Relaxed structures from a DFT study of these cases:
- a 2-atom Ru cluster on monolayer WSe2
- a single Ru adatom on monolayer WSe2
- a 3-atom Ru cluster on monolayer WSe2
- a 4-atom Ru cluster on monolayer WSe2
- a 5-atom Ru cluster on monolayer WSe2
- a 6-atom Ru cluster on monolayer WSe2

They can include metastable forms and reference structures, such as a clean host or a free molecule. Learned potentials proposed many of the starting structures, and made any amorphous part.

A slab (Ru5Se32W16), relaxed in r2SCAN+rVV10:
53
Lattice="13.1976 0 0 6.5988 11.4295 0 0 0 21.8" pbc="T T F"
Se 1.66 0.957 1.994
Se 4.968 0.955 1.988
Se 8.252 0.958 2.01
Se 11.539 0.962 2.011
Se 3.317 3.821 1.967
Se 6.613 3.808 2.012
Se 9.905 3.812 2.027
Se 13.169 3.824 1.998
Se 4.953 6.652 1.979
Se 8.26 6.656 2.01
Se 11.539 6.675 2.008
Se 14.841 6.673 1.992
Se 6.602 9.513 1.998
Se 9.903 9.507 2
Se 13.189 9.525 2.007
Se 16.477 9.53 1.979
W 14.853 2.908 3.625
W 3.3 5.713 3.649
W 18.112 8.553 3.629
W 9.931 11.411 3.645
W 6.602 0.003 3.671
W 4.944 2.859 3.659
W 8.256 2.854 3.685
W 11.553 2.854 3.695
W 6.598 5.719 3.669
W 9.905 5.718 3.689
W 13.19 5.729 3.657
W 8.261 8.561 3.672
W 11.545 8.57 3.676
W 14.845 8.574 3.662
W 16.492 11.415 3.666
W 19.785 11.427 3.651
Se 1.684 0.994 5.222
Se 8.253 0.944 5.342
Se 4.95 0.957 5.33
Se 3.296 3.816 5.321
Se 6.591 3.811 5.332
Se 4.937 6.669 5.32
Se 8.243 6.666 5.348
Se 14.848 6.666 5.322
Se 6.565 9.489 5.287
Se 13.199 9.524 5.335
Se 16.494 9.511 5.331
Se 11.557 0.929 5.365
Se 9.902 3.809 5.358
Se 13.213 3.803 5.372
Se 11.558 6.671 5.351
Se 9.867 9.54 5.388
Ru 12.486 0.589 7.642
Ru 1.793 1.054 7.582
Ru 13.465 2.799 7.614
Ru 6.544 9.811 7.646
Ru 8.808 10.273 7.642

A slab (Ru5Se32W16, net moment 2 μB), relaxed in r2SCAN+rVV10:
53
Lattice="13.1976 0 0 6.5988 11.4295 0 0 0 21.8" pbc="T T F"
Se 1.657 0.948 2.022
Se 4.943 0.946 2.019
Se 8.223 0.96 1.98
Se 11.576 0.95 2.004
Se 3.296 3.802 2.014
Se 6.584 3.809 2.002
Se 9.883 3.824 1.964
Se 13.22 3.823 1.98
Se 4.946 6.657 1.996
Se 8.247 6.667 1.991
Se 11.555 6.675 2.001
Se 14.847 6.665 2.001
Se 6.608 9.516 1.999
Se 9.911 9.53 1.997
Se 13.196 9.528 2.006
Se 16.494 9.497 1.979
W 11.546 2.911 3.627
W 16.476 11.414 3.609
W 4.946 2.852 3.679
W 8.253 2.865 3.65
W 14.829 2.865 3.679
W 6.598 5.716 3.664
W 9.897 5.714 3.652
W 13.202 5.711 3.667
W 16.494 5.715 3.669
W 8.277 8.57 3.658
W 11.55 8.577 3.674
W 14.845 8.568 3.665
W 18.141 8.571 3.656
W 6.627 11.402 3.664
W 9.898 11.409 3.686
W 13.198 11.428 3.676
Se 4.953 0.946 5.346
Se 8.277 0.967 5.328
Se 11.444 1.042 5.289
Se 3.294 3.814 5.339
Se 6.606 3.811 5.328
Se 9.899 3.812 5.325
Se 13.178 3.809 5.343
Se 4.947 6.665 5.328
Se 8.258 6.66 5.323
Se 11.547 6.663 5.326
Se 14.846 6.669 5.337
Se 13.205 9.521 5.34
Se 16.518 9.547 5.337
Se 1.664 0.966 5.377
Se 6.614 9.435 5.359
Se 9.902 9.514 5.353
Ru 13.012 0.003 6.667
Ru 10.137 1.198 7.341
Ru 17.357 10.461 7.602
Ru 12.075 1.826 8.428
Ru 19.104 11.078 9.024

A slab (Ru5Se32W16), relaxed in PBEsol:
53
Lattice="13.0828 0 0 6.5414 11.33 0 0 0 21.6103" pbc="T T F"
Se 1.645 0.944 1.933
Se 4.934 0.95 1.935
Se 3.295 3.793 1.915
Se 4.91 6.595 1.938
Se 16.328 9.447 1.94
Se 8.183 0.948 1.972
Se 11.437 0.952 1.964
Se 6.562 3.778 1.971
Se 9.823 3.78 1.994
Se 13.044 3.792 1.964
Se 8.19 6.603 1.978
Se 11.439 6.617 1.978
Se 14.707 6.612 1.957
Se 6.544 9.43 1.964
Se 9.817 9.416 1.957
Se 13.071 9.438 1.972
W 6.544 0.002 3.637
W 13.072 0.002 3.611
W 4.902 2.834 3.619
W 14.732 2.877 3.573
W 3.273 5.662 3.616
W 6.538 5.672 3.639
W 13.073 5.679 3.639
W 8.189 8.497 3.647
W 14.713 8.497 3.634
W 17.946 8.478 3.598
W 9.849 11.315 3.592
W 16.353 11.312 3.635
W 8.186 2.829 3.654
W 11.451 2.814 3.671
W 9.82 5.672 3.665
W 11.44 8.496 3.654
Se 1.686 0.988 5.173
Se 4.899 0.949 5.3
Se 8.181 0.932 5.316
Se 3.264 3.775 5.291
Se 6.531 3.777 5.305
Se 9.816 3.774 5.338
Se 13.108 3.756 5.342
Se 4.891 6.611 5.298
Se 8.167 6.613 5.328
Se 11.456 6.616 5.34
Se 14.723 6.607 5.303
Se 6.496 9.412 5.274
Se 13.084 9.444 5.315
Se 16.348 9.427 5.311
Se 11.467 0.913 5.35
Se 9.775 9.482 5.373
Ru 1.939 1.18 7.516
Ru 12.53 0.7 7.581
Ru 13.423 2.857 7.559
Ru 6.597 9.898 7.565
Ru 8.899 10.334 7.57

A slab (Ru5Se32W16), relaxed in rev-vdW-DF2:
53
Lattice="13.2181 0 0 6.609 11.4472 0 0 0 21.8338" pbc="T T F"
Se 3.326 3.831 1.947
Se 1.662 0.955 1.968
Se 4.982 0.958 1.965
Se 8.267 0.959 1.998
Se 11.556 0.962 1.992
Se 6.629 3.818 2.001
Se 9.924 3.82 2.023
Se 13.184 3.831 1.993
Se 4.961 6.663 1.967
Se 8.274 6.672 2.007
Se 11.557 6.685 2.006
Se 14.859 6.68 1.986
Se 6.613 9.528 1.996
Se 9.918 9.516 1.987
Se 13.207 9.536 1.999
Se 16.498 9.542 1.967
W 14.883 2.91 3.616
W 18.132 8.564 3.636
W 9.953 11.429 3.634
W 6.612 0.002 3.673
W 13.204 0.003 3.651
W 11.57 2.846 3.706
W 4.953 2.863 3.657
W 8.271 2.858 3.691
W 3.307 5.721 3.653
W 6.606 5.731 3.677
W 9.921 5.731 3.702
W 13.208 5.737 3.675
W 8.277 8.583 3.687
W 11.558 8.585 3.689
W 14.865 8.585 3.67
W 16.519 11.429 3.669
Se 1.702 0.997 5.219
Se 4.955 0.959 5.346
Se 3.302 3.818 5.337
Se 4.942 6.679 5.344
Se 14.874 6.676 5.348
Se 6.564 9.508 5.319
Se 8.266 0.942 5.361
Se 11.578 0.925 5.391
Se 6.6 3.815 5.351
Se 9.918 3.813 5.383
Se 13.241 3.796 5.394
Se 8.253 6.679 5.376
Se 11.574 6.685 5.385
Se 13.219 9.541 5.359
Se 16.515 9.525 5.355
Se 9.878 9.577 5.422
Ru 1.906 1.176 7.603
Ru 12.605 0.696 7.673
Ru 13.529 2.864 7.658
Ru 6.619 9.995 7.651
Ru 8.937 10.436 7.681

A slab (Ru5Se32W16), relaxed in PBEsol:
53
Lattice="13.0828 0 0 6.5414 11.33 0 0 0 21.6103" pbc="T T F"
Se 8.146 0.953 1.941
Se 9.791 3.795 1.915
Se 13.115 3.792 1.933
Se 8.175 6.611 1.948
Se 16.346 9.405 1.925
Se 1.641 0.938 1.989
Se 4.899 0.935 1.989
Se 11.475 0.938 1.966
Se 3.266 3.764 1.982
Se 6.522 3.774 1.963
Se 4.902 6.596 1.955
Se 11.457 6.62 1.961
Se 14.718 6.608 1.961
Se 6.552 9.436 1.955
Se 13.084 9.448 1.972
Se 9.829 9.453 1.961
W 8.185 2.842 3.617
W 11.449 2.897 3.58
W 6.542 5.666 3.629
W 9.812 5.663 3.615
W 13.088 5.659 3.634
W 16.347 5.665 3.636
W 8.208 8.499 3.623
W 11.452 8.503 3.646
W 14.721 8.494 3.635
W 17.977 8.503 3.616
W 6.57 11.3 3.639
W 16.327 11.296 3.569
W 6.545 0 3.653
W 4.903 2.825 3.654
W 14.693 2.835 3.654
W 9.807 11.311 3.665
Se 11.326 1.045 5.242
Se 4.912 0.938 5.331
Se 8.224 0.964 5.308
Se 3.264 3.782 5.317
Se 6.552 3.78 5.304
Se 9.819 3.774 5.297
Se 13.055 3.773 5.321
Se 4.904 6.611 5.299
Se 8.188 6.602 5.294
Se 11.446 6.602 5.3
Se 14.716 6.611 5.312
Se 6.552 9.355 5.32
Se 9.815 9.427 5.333
Se 13.095 9.437 5.32
Se 16.386 9.464 5.325
Se 1.641 0.955 5.37
Ru 12.853 0.011 6.646
Ru 10.059 1.152 7.256
Ru 17.202 10.299 7.57
Ru 11.917 1.741 8.424
Ru 18.888 10.948 8.979

A slab (Ru5Se32W16), relaxed in rev-vdW-DF2:
53
Lattice="13.2181 0 0 6.609 11.4472 0 0 0 21.8338" pbc="T T F"
Se 9.895 3.832 1.948
Se 1.657 0.948 2.018
Se 4.95 0.946 2.015
Se 11.591 0.949 1.999
Se 8.235 0.962 1.972
Se 3.3 3.803 2.011
Se 6.592 3.812 1.994
Se 13.246 3.83 1.964
Se 4.953 6.665 1.985
Se 8.259 6.677 1.976
Se 11.576 6.687 1.989
Se 14.871 6.675 1.99
Se 6.619 9.533 1.984
Se 9.93 9.549 1.987
Se 13.219 9.545 1.998
Se 16.516 9.507 1.958
W 11.567 2.925 3.625
W 16.496 11.415 3.614
W 6.61 -0.001 3.687
W 4.954 2.854 3.691
W 8.27 2.871 3.657
W 14.846 2.865 3.691
W 6.609 5.724 3.667
W 9.913 5.723 3.652
W 13.224 5.718 3.671
W 16.517 5.724 3.675
W 8.294 8.585 3.657
W 11.571 8.591 3.681
W 14.872 8.581 3.67
W 18.163 8.59 3.654
W 6.638 11.417 3.677
W 9.91 11.428 3.699
Se 11.445 1.052 5.3
Se 9.918 3.821 5.342
Se 4.955 6.678 5.346
Se 8.273 6.671 5.34
Se 11.565 6.672 5.345
Se 4.962 0.947 5.375
Se 1.66 0.964 5.415
Se 8.3 0.971 5.353
Se 3.297 3.82 5.364
Se 6.619 3.818 5.351
Se 13.194 3.816 5.367
Se 14.869 6.68 5.358
Se 6.624 9.452 5.36
Se 9.917 9.525 5.375
Se 13.23 9.535 5.363
Se 16.553 9.559 5.369
Ru 12.991 0.003 6.716
Ru 10.189 1.146 7.361
Ru 17.398 10.393 7.664
Ru 12.062 1.735 8.53
Ru 19.113 11.035 9.065

A slab (Ru6Se32W16, net moment 4 μB), relaxed in r2SCAN+rVV10:
54
Lattice="13.1976 0 0 6.5988 11.4295 0 0 0 21.8" pbc="T T F"
Se 8.255 0.946 2.008
Se 11.55 0.939 1.995
Se 1.632 0.971 1.972
Se 4.971 0.953 1.974
Se 3.305 3.809 1.974
Se 6.612 3.794 1.978
Se 9.899 3.786 1.98
Se 13.197 3.828 2.01
Se 4.937 6.674 1.986
Se 8.222 6.694 2.02
Se 11.552 6.678 2.018
Se 14.839 6.659 2.023
Se 6.609 9.522 2.039
Se 9.866 9.542 1.987
Se 13.234 9.538 1.973
Se 16.504 9.517 2.012
W 3.293 0.047 3.623
W 4.952 2.853 3.642
W 6.56 5.685 3.647
W 9.862 5.685 3.641
W 11.562 8.647 3.625
W 13.206 0.023 3.669
W 11.545 2.841 3.657
W 1.671 2.867 3.65
W 8.252 2.852 3.665
W 3.314 5.686 3.655
W 13.201 5.707 3.681
W 4.943 8.553 3.677
W 8.26 8.586 3.692
W 14.842 8.576 3.677
W 13.199 11.419 3.665
W 16.503 11.424 3.673
Se 8.248 0.95 5.33
Se 1.667 0.968 5.323
Se 4.949 0.965 5.309
Se 11.548 0.95 5.337
Se 3.312 3.799 5.326
Se 6.584 3.784 5.322
Se 9.938 3.806 5.34
Se 4.95 6.649 5.335
Se 11.404 6.785 5.266
Se 16.499 9.525 5.339
Se 9.983 9.635 5.346
Se 13.204 3.744 5.362
Se 8.201 6.484 5.377
Se 14.916 6.675 5.365
Se 13.201 9.495 5.366
Se 6.567 9.552 5.375
Ru 12.989 5.839 6.646
Ru 8.381 8.399 6.621
Ru 10.628 7.554 7.44
Ru 10.725 5.042 7.531
Ru 12.835 8.065 7.729
Ru 8.672 6.099 7.758

A slab (Ru6Se32W16, net moment 10 μB), relaxed in r2SCAN+rVV10:
54
Lattice="13.1976 0 0 6.5988 11.4295 0 0 0 21.8" pbc="T T F"
Se 1.643 0.949 1.994
Se 4.943 0.928 1.989
Se 8.257 0.928 1.99
Se 11.557 0.946 1.995
Se 3.275 3.817 1.989
Se 6.598 3.81 2.015
Se 9.923 3.817 1.988
Se 13.197 3.804 2.002
Se 4.932 6.687 1.99
Se 8.268 6.685 1.988
Se 11.55 6.668 2.004
Se 14.845 6.668 2.005
Se 6.598 9.536 1.995
Se 9.893 9.528 2.002
Se 13.198 9.522 2.005
Se 16.501 9.527 1.998
W 4.866 2.809 3.635
W 8.331 2.81 3.634
W 6.599 5.81 3.634
W 0.002 0.001 3.672
W 3.283 0.005 3.663
W 9.917 0 3.662
W 1.646 2.84 3.663
W 11.55 2.839 3.663
W 9.9 5.716 3.672
W 13.196 5.71 3.667
W 16.493 5.716 3.672
W 4.958 8.588 3.662
W 8.234 8.583 3.663
W 11.543 8.573 3.667
W 14.852 8.575 3.667
W 13.197 11.426 3.672
Se 6.599 3.81 5.058
Se 11.552 0.949 5.34
Se 1.647 0.951 5.341
Se 13.197 3.799 5.327
Se 11.559 6.674 5.33
Se 14.836 6.675 5.329
Se 6.598 9.53 5.34
Se 9.889 9.529 5.327
Se 13.199 9.511 5.329
Se 16.505 9.529 5.333
Se 4.944 0.892 5.389
Se 8.256 0.892 5.389
Se 3.244 3.836 5.389
Se 9.953 3.835 5.389
Se 4.901 6.704 5.389
Se 8.297 6.702 5.389
Ru 5.19 2.997 6.728
Ru 8.006 2.996 6.729
Ru 6.598 5.435 6.729
Ru 6.596 2.372 8.746
Ru 5.353 4.526 8.746
Ru 7.832 4.521 8.75

A slab (Ru6Se32W16, net moment 2 μB), relaxed in r2SCAN+rVV10:
54
Lattice="13.1976 0 0 6.5988 11.4295 0 0 0 21.8" pbc="T T F"
Se 1.643 0.955 2.017
Se 4.936 0.96 2.014
Se 8.263 0.963 2.008
Se 11.553 0.957 2.016
Se 3.299 3.798 2.001
Se 6.597 3.82 1.999
Se 9.904 3.81 2.006
Se 13.199 3.797 2.019
Se 11.544 6.644 1.995
Se 14.855 6.637 1.991
Se 4.958 6.67 1.998
Se 8.245 6.666 2
Se 6.597 9.529 2.011
Se 9.875 9.533 1.974
Se 13.194 9.529 1.953
Se 16.521 9.532 1.97
W 11.524 8.577 3.611
W 14.868 8.574 3.598
W 13.199 11.426 3.644
W -0.001 0 3.684
W 1.658 2.857 3.686
W 4.952 2.877 3.67
W 8.245 2.882 3.665
W 11.543 2.858 3.687
W 3.32 5.697 3.658
W 6.6 5.719 3.671
W 9.884 5.712 3.668
W 13.2 5.712 3.668
W 8.251 8.568 3.665
W 18.142 8.57 3.667
W 9.886 11.413 3.671
W 16.507 11.412 3.668
Se 1.653 0.946 5.349
Se 11.54 0.944 5.348
Se 4.946 0.955 5.347
Se 8.253 0.962 5.331
Se 3.307 3.815 5.349
Se 6.599 3.822 5.344
Se 9.891 3.816 5.347
Se 13.198 3.814 5.347
Se 4.949 6.667 5.335
Se 8.245 6.671 5.34
Se 11.549 6.687 5.329
Se 14.859 6.681 5.322
Se 6.598 9.514 5.337
Se 9.918 9.513 5.335
Se 13.197 9.527 5.261
Se 16.455 9.511 5.335
Ru 5.455 0.473 7.634
Ru 7.777 0.524 7.63
Ru 14.318 7.41 7.585
Ru 12.2 9.632 7.557
Ru 14.57 9.686 7.623
Ru 11.929 7.362 7.715

A slab (Ru6Se32W16, net moment 2 μB), relaxed in r2SCAN+rVV10:
54
Lattice="13.1976 0 0 6.5988 11.4295 0 0 0 21.8" pbc="T T F"
Se 1.617 0.976 1.973
Se 4.975 0.97 1.987
Se 8.256 0.956 2.025
Se 11.54 0.958 2.023
Se 3.299 3.811 1.997
Se 6.604 3.802 2.001
Se 9.897 3.803 2.021
Se 13.186 3.815 2.014
Se 8.25 6.637 1.991
Se 4.94 6.665 1.995
Se 11.549 6.651 1.99
Se 14.848 6.65 1.993
Se 6.583 9.532 2.004
Se 9.9 9.536 1.972
Se 13.228 9.528 1.993
Se 16.509 9.531 1.999
W 3.291 0.059 3.61
W 8.235 8.552 3.623
W 11.576 8.562 3.624
W 13.201 0.009 3.674
W 4.951 2.864 3.661
W 8.242 2.862 3.688
W 11.545 2.861 3.689
W 14.846 2.862 3.664
W 3.297 5.708 3.666
W 6.581 5.701 3.655
W 9.908 5.715 3.676
W 13.201 5.725 3.67
W 14.878 8.55 3.653
W 18.138 8.565 3.669
W 13.192 11.425 3.675
W 16.498 11.42 3.689
Se 9.887 9.569 5.192
Se 8.242 0.946 5.349
Se 1.657 0.959 5.327
Se 3.3 3.806 5.333
Se 6.586 3.813 5.344
Se 13.204 3.82 5.34
Se 4.942 6.657 5.335
Se 8.236 6.66 5.315
Se 14.854 6.661 5.341
Se 13.229 9.496 5.317
Se 16.5 9.51 5.345
Se 4.932 0.926 5.371
Se 11.551 0.95 5.351
Se 9.896 3.817 5.355
Se 11.535 6.707 5.363
Se 6.606 9.509 5.36
Ru 9.562 9.944 7.51
Ru 8.601 7.215 7.625
Ru 10.875 7.9 7.611
Ru 7.356 9.189 7.627
Ru 12.669 9.24 7.614
Ru 11.413 11.232 7.579

A slab (Ru6Se32W16, net moment 10 μB), relaxed in r2SCAN+rVV10:
54
Lattice="13.1976 0 0 6.5988 11.4295 0 0 0 21.8" pbc="T T F"
Se 1.65 0.946 2
Se 4.923 0.958 1.987
Se 8.249 0.952 2.016
Se 11.574 0.959 1.987
Se 3.297 3.812 2.003
Se 6.58 3.829 1.986
Se 9.917 3.829 1.987
Se 13.2 3.811 2.003
Se 4.954 6.67 2
Se 8.248 6.677 1.994
Se 11.543 6.67 2
Se 14.847 6.664 2.003
Se 6.607 9.52 1.994
Se 9.889 9.52 1.994
Se 13.19 9.499 1.987
Se 16.505 9.499 1.987
W 8.249 2.959 3.634
W 13.11 11.379 3.634
W 16.585 11.379 3.634
W 1.65 2.852 3.667
W 4.948 2.858 3.671
W 11.549 2.858 3.671
W 3.304 5.718 3.667
W 6.611 5.725 3.663
W 9.886 5.726 3.663
W 13.193 5.718 3.667
W 4.964 8.577 3.663
W 8.248 8.572 3.672
W 11.532 8.577 3.663
W 14.847 8.57 3.671
W 6.603 11.413 3.663
W 9.895 11.413 3.663
Se 8.248 0.953 5.048
Se 1.65 0.942 5.329
Se 3.289 3.816 5.329
Se 13.208 3.816 5.329
Se 4.958 6.673 5.329
Se 8.248 6.671 5.341
Se 11.539 6.672 5.329
Se 14.847 6.656 5.329
Se 6.602 9.522 5.341
Se 9.894 9.522 5.341
Se 4.891 0.98 5.394
Se 11.606 0.98 5.394
Se 6.546 3.846 5.394
Se 9.951 3.846 5.394
Se 13.192 9.461 5.394
Se 16.502 9.461 5.394
Ru 6.84 0.139 6.717
Ru 9.657 0.14 6.717
Ru 8.249 2.578 6.718
Ru 7.01 1.667 8.74
Ru 9.488 1.667 8.74
Ru 14.847 10.951 8.74

A slab (Ru6Se32W16), relaxed in r2SCAN+rVV10:
54
Lattice="13.1976 0 0 6.5988 11.4295 0 0 0 21.8" pbc="T T F"
Se 8.239 0.947 2.037
Se 11.529 0.945 2.011
Se 1.632 0.964 1.967
Se 4.982 0.969 1.993
Se 3.315 3.816 2.002
Se 6.609 3.82 2.028
Se 9.889 3.787 1.997
Se 13.195 3.789 1.967
Se 4.964 6.667 2.022
Se 8.243 6.65 2.003
Se 11.547 6.651 1.975
Se 14.877 6.681 1.986
Se 6.572 9.527 1.982
Se 9.889 9.541 1.972
Se 13.204 9.534 2.016
Se 16.487 9.523 2.026
W 3.298 0.048 3.619
W 14.844 2.857 3.645
W 13.232 5.693 3.614
W 8.226 8.577 3.627
W 11.538 8.566 3.632
W 4.956 2.859 3.676
W 8.252 2.859 3.691
W 11.55 2.86 3.663
W 3.305 5.718 3.674
W 6.606 5.723 3.699
W 9.903 5.691 3.653
W 4.951 8.575 3.682
W 14.837 8.56 3.682
W 6.6 11.427 3.657
W 13.181 11.426 3.701
W 16.49 11.424 3.692
Se 9.867 9.578 5.245
Se 1.654 0.957 5.313
Se 4.925 0.954 5.343
Se 11.559 0.955 5.333
Se 3.292 3.806 5.328
Se 9.914 3.814 5.347
Se 13.206 3.819 5.315
Se 11.581 6.621 5.269
Se 14.836 6.649 5.333
Se 6.615 9.529 5.33
Se 8.243 0.95 5.359
Se 6.598 3.811 5.357
Se 4.948 6.672 5.352
Se 8.304 6.698 5.361
Se 13.144 9.494 5.377
Se 16.489 9.515 5.351
Ru 11.535 6.768 7.679
Ru 9.211 7.411 7.691
Ru 12.203 8.944 7.735
Ru 9.881 9.571 7.66
Ru 10.356 7.089 9.702
Ru 11.038 9.235 9.729

A slab (Ru6Se32W16, net moment 2 μB), relaxed in PBEsol:
54
Lattice="13.0828 0 0 6.5414 11.33 0 0 0 21.6103" pbc="T T F"
Se 11.438 6.583 1.949
Se 14.735 6.572 1.94
Se 13.082 9.447 1.91
Se 9.784 9.452 1.931
Se 16.379 9.453 1.931
Se 1.625 0.947 1.974
Se 11.451 0.947 1.978
Se 4.891 0.952 1.969
Se 8.196 0.956 1.963
Se 3.273 3.768 1.966
Se 6.54 3.785 1.96
Se 9.815 3.776 1.968
Se 13.081 3.765 1.981
Se 4.914 6.611 1.964
Se 8.173 6.609 1.963
Se 6.541 9.443 1.976
W 6.547 0.004 3.605
W 4.911 2.848 3.64
W 8.172 2.854 3.635
W 3.29 5.653 3.635
W 6.543 5.667 3.642
W 9.798 5.662 3.639
W 13.088 5.679 3.626
W 8.182 8.492 3.639
W 11.422 8.496 3.569
W 14.745 8.482 3.561
W 17.981 8.495 3.639
W 9.797 11.315 3.637
W 16.36 11.313 3.642
W 13.081 0 3.653
W 1.644 2.831 3.652
W 11.438 2.831 3.655
Se 13.087 9.434 5.203
Se 1.637 0.939 5.324
Se 4.899 0.941 5.322
Se 11.441 0.936 5.327
Se 8.178 0.952 5.312
Se 3.279 3.778 5.324
Se 6.541 3.789 5.324
Se 9.803 3.783 5.323
Se 13.083 3.791 5.312
Se 4.91 6.611 5.318
Se 8.173 6.612 5.321
Se 11.455 6.643 5.319
Se 14.725 6.627 5.305
Se 6.54 9.431 5.314
Se 9.847 9.432 5.313
Se 16.3 9.425 5.32
Ru 12.091 9.502 7.509
Ru 14.458 9.509 7.545
Ru 5.401 0.431 7.605
Ru 7.723 0.426 7.597
Ru 11.943 7.257 7.569
Ru 14.301 7.281 7.567

A slab (Ru6Se32W16, net moment 2 μB), relaxed in rev-vdW-DF2:
54
Lattice="13.2181 0 0 6.609 11.4472 0 0 0 21.8338" pbc="T T F"
Se 1.643 0.957 2.008
Se 4.943 0.961 1.997
Se 8.282 0.965 1.99
Se 11.569 0.957 2.009
Se 3.309 3.802 1.991
Se 6.606 3.822 1.988
Se 9.92 3.816 1.992
Se 13.217 3.809 2.014
Se 14.885 6.645 1.971
Se 4.969 6.682 1.985
Se 8.26 6.675 1.987
Se 11.562 6.651 1.979
Se 6.603 9.544 2.002
Se 13.215 9.542 1.951
Se 16.542 9.547 1.968
Se 9.883 9.554 1.962
W 6.614 0.016 3.644
W 11.527 8.576 3.613
W 14.897 8.565 3.612
W 13.214 0 3.692
W 1.662 2.863 3.691
W 4.96 2.871 3.679
W 8.263 2.885 3.666
W 11.556 2.863 3.692
W 3.332 5.71 3.662
W 6.612 5.727 3.674
W 9.904 5.719 3.671
W 13.224 5.738 3.674
W 8.26 8.58 3.669
W 18.167 8.579 3.674
W 9.903 11.438 3.679
W 16.529 11.431 3.682
Se 13.197 9.528 5.227
Se 14.897 6.687 5.344
Se 11.559 0.948 5.375
Se 1.652 0.952 5.372
Se 4.953 0.952 5.386
Se 8.268 0.964 5.35
Se 3.315 3.82 5.368
Se 6.612 3.828 5.363
Se 9.906 3.825 5.369
Se 13.219 3.827 5.364
Se 4.963 6.676 5.361
Se 8.26 6.68 5.36
Se 11.574 6.71 5.38
Se 6.606 9.527 5.359
Se 9.925 9.528 5.353
Se 16.474 9.525 5.382
Ru 12.413 9.597 7.593
Ru 14.88 9.571 7.637
Ru 5.588 0.393 7.709
Ru 7.948 0.356 7.688
Ru 12.203 7.369 7.662
Ru 14.588 7.363 7.655

A slab (Ru6Se32W16, net moment 4 μB), relaxed in PBEsol:
54
Lattice="13.0828 0 0 6.5414 11.33 0 0 0 21.6103" pbc="T T F"
Se 4.895 0.945 1.949
Se 11.458 0.945 1.949
Se 6.535 3.785 1.949
Se 9.819 3.785 1.949
Se 8.177 6.618 1.939
Se 6.549 9.437 1.939
Se 9.805 9.437 1.939
Se 13.079 9.432 1.949
Se 16.358 9.432 1.949
Se 1.635 0.935 1.951
Se 8.177 0.944 2.03
Se 3.277 3.773 1.958
Se 13.077 3.773 1.958
Se 4.914 6.614 1.951
Se 11.439 6.614 1.951
Se 14.718 6.616 1.958
W 1.635 2.823 3.624
W 4.918 2.826 3.637
W 11.436 2.826 3.637
W 8.177 2.947 3.637
W 3.279 5.67 3.624
W 6.563 5.678 3.622
W 9.79 5.678 3.622
W 13.075 5.669 3.624
W 4.928 8.51 3.622
W 8.177 8.497 3.627
W 11.426 8.51 3.622
W 14.718 8.511 3.637
W 6.541 11.305 3.622
W 9.812 11.305 3.622
W 12.984 11.273 3.637
W 16.453 11.273 3.637
Se 8.177 0.944 5.066
Se 1.635 0.929 5.291
Se 3.259 3.784 5.292
Se 13.095 3.784 5.292
Se 4.919 6.617 5.291
Se 8.177 6.62 5.312
Se 11.434 6.617 5.291
Se 14.718 6.595 5.292
Se 6.551 9.436 5.312
Se 9.803 9.436 5.312
Se 4.818 0.973 5.384
Se 11.536 0.973 5.384
Se 6.472 3.839 5.384
Se 9.882 3.839 5.383
Se 13.064 9.35 5.384
Se 16.372 9.35 5.384
Ru 6.71 0.097 6.668
Ru 9.644 0.097 6.668
Ru 8.177 2.638 6.668
Ru 6.996 1.627 8.608
Ru 9.358 1.626 8.608
Ru 14.718 10.911 8.608

A slab (Ru6Se32W16, net moment 4 μB), relaxed in rev-vdW-DF2:
54
Lattice="13.2181 0 0 6.609 11.4472 0 0 0 21.8338" pbc="T T F"
Se 1.652 0.945 1.983
Se 4.943 0.955 1.977
Se 8.261 0.954 2.049
Se 11.58 0.955 1.977
Se 3.309 3.813 1.989
Se 6.601 3.827 1.977
Se 9.921 3.827 1.977
Se 13.214 3.813 1.989
Se 4.965 6.682 1.983
Se 8.261 6.687 1.971
Se 11.558 6.682 1.983
Se 14.87 6.683 1.989
Se 6.617 9.535 1.971
Se 9.906 9.535 1.971
Se 13.212 9.527 1.977
Se 16.529 9.527 1.977
W 1.652 2.853 3.664
W 4.969 2.855 3.673
W 11.554 2.855 3.673
W 8.261 2.977 3.669
W 3.313 5.728 3.664
W 6.63 5.736 3.661
W 9.893 5.736 3.662
W 13.21 5.728 3.664
W 4.978 8.597 3.662
W 8.261 8.585 3.669
W 11.545 8.597 3.662
W 14.87 8.599 3.673
W 6.609 11.423 3.662
W 9.913 11.423 3.662
W 13.118 11.39 3.669
W 16.622 11.39 3.669
Se 8.261 0.954 5.105
Se 1.652 0.939 5.34
Se 3.295 3.821 5.34
Se 13.228 3.821 5.34
Se 4.969 6.685 5.34
Se 11.553 6.685 5.34
Se 14.87 6.666 5.34
Se 4.875 0.982 5.426
Se 11.648 0.982 5.426
Se 6.544 3.873 5.426
Se 9.979 3.873 5.426
Se 8.261 6.687 5.36
Se 6.618 9.534 5.36
Se 9.905 9.534 5.36
Se 13.201 9.454 5.426
Se 16.539 9.454 5.426
Ru 6.793 0.106 6.746
Ru 9.729 0.106 6.746
Ru 8.261 2.65 6.746
Ru 7.067 1.644 8.697
Ru 9.456 1.644 8.696
Ru 14.87 11.023 8.697
